Relaxed structures: Fm-3m ThP(100) on I41md TaP(001)

5 cells of ThP(100) on 8 of TaP(001), with [031] along [1-10]; the film is strained by +1.4% and +1.4% in the plane and −0.1% along its normal. The learned potential PET-MAD placed the film on the substrate, for up to three pairs of terminations. DFT then relaxed up to 6 Å on each side of the interface, with the rest of the substrate held and the rest of the film rigid, and the same atoms of each slab alone.

The interface (60 P, 40 Ta and 20 Th atoms), relaxed in r2SCAN+rVV10:
120
Lattice="6.6354 6.6354 0 -6.6354 6.6354 0 0 0 38.4" pbc="T T F"
P -1.655 4.965 7.496
P 1.663 4.965 7.496
P -4.973 8.282 7.496
P -1.655 8.282 7.496
P 1.663 8.282 7.496
P 4.98 8.282 7.496
P -1.655 11.6 7.496
P 1.663 11.6 7.496
Ta 0.007 3.304 8.411
Ta -3.311 6.622 8.411
Ta 0.007 6.622 8.411
Ta 3.324 6.622 8.411
Ta -3.311 9.94 8.411
Ta 0.007 9.94 8.411
Ta 3.324 9.94 8.411
Ta 0.007 13.258 8.411
P 0.003 1.648 10.35
P -3.315 4.966 10.35
P 0.003 4.966 10.35
P 3.32 4.966 10.35
P -3.315 8.284 10.35
P 0.003 8.284 10.35
P 3.32 8.284 10.35
P 0.003 11.601 10.35
Ta -1.658 3.307 11.316
Ta 1.66 3.307 11.316
Ta -4.976 6.625 11.316
Ta -1.658 6.625 11.316
Ta 1.66 6.625 11.316
Ta 4.978 6.625 11.316
Ta -1.658 9.943 11.316
Ta 1.66 9.943 11.316
P 0 0 13.191
P -3.318 3.318 13.191
P 0 3.318 13.191
P 3.318 3.318 13.191
P -3.318 6.635 13.191
P 0 6.635 13.191
P 3.318 6.635 13.191
P 0 9.953 13.191
Ta -1.659 1.659 14.135
Ta 1.659 1.659 14.135
Ta -4.977 4.976 14.135
Ta -1.659 4.976 14.135
Ta 1.659 4.976 14.135
Ta 4.976 4.976 14.135
Ta -1.659 8.294 14.135
Ta 1.659 8.294 14.135
P -1.69 3.308 16.045
P 1.628 3.307 16.008
P -4.973 6.629 16.02
P -1.655 6.632 16.025
P 1.652 6.64 16.025
P 4.97 6.643 16.02
P -1.632 9.964 16.008
P 1.687 9.964 16.045
Ta 3.301 4.976 16.924
Ta -3.305 8.296 16.925
Ta -0.025 1.646 16.971
Ta -3.307 4.991 17.016
Ta -0.029 4.971 16.968
Ta 0.025 8.301 16.968
Ta 3.303 8.28 17.015
Ta 0.021 11.626 16.971
P 1.577 4.947 18.819
P 4.946 5.076 18.806
P -4.951 8.198 18.806
P -1.581 8.327 18.82
P -1.618 4.912 18.965
P -4.917 5.039 18.963
P 4.912 8.237 18.963
P 1.613 8.363 18.964
Ta 3.315 3.319 19.437
Ta 0.06 3.183 19.695
Ta 3.202 6.556 19.71
Ta -3.208 6.718 19.711
Ta -0.066 10.092 19.695
Ta -0.003 0.003 19.837
Ta -0.002 6.637 19.79
Ta -3.321 3.32 19.889
P 0.631 1.93 21.957
P 1.946 6.022 21.978
P -1.962 7.256 21.981
P -0.644 11.346 21.957
Th 3.31 3.321 22.073
Th -0.807 4.65 22.256
Th -4.663 5.806 22.28
Th 4.65 7.47 22.28
Th 0.792 8.628 22.259
P 3.311 9.955 22.366
Th 0.652 1.983 25.03
P 3.308 3.322 24.97
Th 1.973 5.979 25.042
Th -1.991 7.3 25.041
Th -0.671 11.295 25.029
P -0.641 4.645 25.106
P -4.655 6.009 25.113
P 4.636 7.27 25.113
P 0.623 8.634 25.107
Th 3.309 9.957 25.15
P 0.654 1.992 27.977
Th 3.309 3.322 27.969
Th -0.672 4.649 27.969
Th -4.653 5.976 27.969
P 1.981 5.973 27.977
P -2.001 7.301 27.977
Th 4.636 7.303 27.969
Th 0.655 8.63 27.969
P 3.308 9.955 27.977
P -0.673 11.282 27.977
Th 0.658 1.986 30.735
Th 1.985 5.968 30.735
Th -1.997 7.295 30.735
Th 3.312 9.949 30.735
Th -0.669 11.276 30.735
P 3.312 3.312 30.949
P -0.669 4.64 30.949
P -4.65 5.967 30.949
P 4.639 7.294 30.949
P 0.658 8.621 30.949

The strained slab of Fm-3m ThP(100) alone (20 P and 20 Th atoms), relaxed in r2SCAN+rVV10:
40
Lattice="6.6354 6.6354 0 -6.6354 6.6354 0 0 0 22.4" pbc="T T F"
P 0.652 1.994 6.76
P 1.979 5.975 6.76
P -2.002 7.302 6.76
P 3.306 9.956 6.76
P -0.675 11.283 6.76
Th 3.306 3.321 6.968
Th -0.675 4.648 6.968
Th -4.656 5.975 6.968
Th 4.633 7.302 6.968
Th 0.652 8.629 6.968
P 3.304 3.324 9.748
P -0.678 4.651 9.748
P -4.659 5.978 9.748
P 4.631 7.305 9.748
P 0.649 8.632 9.748
Th 0.649 1.996 9.763
Th 1.977 5.977 9.763
Th -2.005 7.305 9.763
Th 3.304 9.959 9.763
Th -0.678 11.286 9.763
Th 3.303 3.326 12.647
Th -0.679 4.653 12.647
Th -4.66 5.98 12.647
Th 4.63 7.307 12.647
Th 0.648 8.634 12.647
P 0.647 1.996 12.656
P 1.974 5.977 12.656
P -2.007 7.304 12.656
P 3.301 9.959 12.656
P -0.68 11.286 12.656
Th 0.651 1.99 15.414
Th 1.978 5.972 15.414
Th -2.003 7.299 15.414
Th 3.305 9.953 15.414
Th -0.676 11.28 15.414
P 3.306 3.316 15.627
P -0.676 4.644 15.627
P -4.657 5.971 15.627
P 4.633 7.298 15.627
P 0.651 8.625 15.627
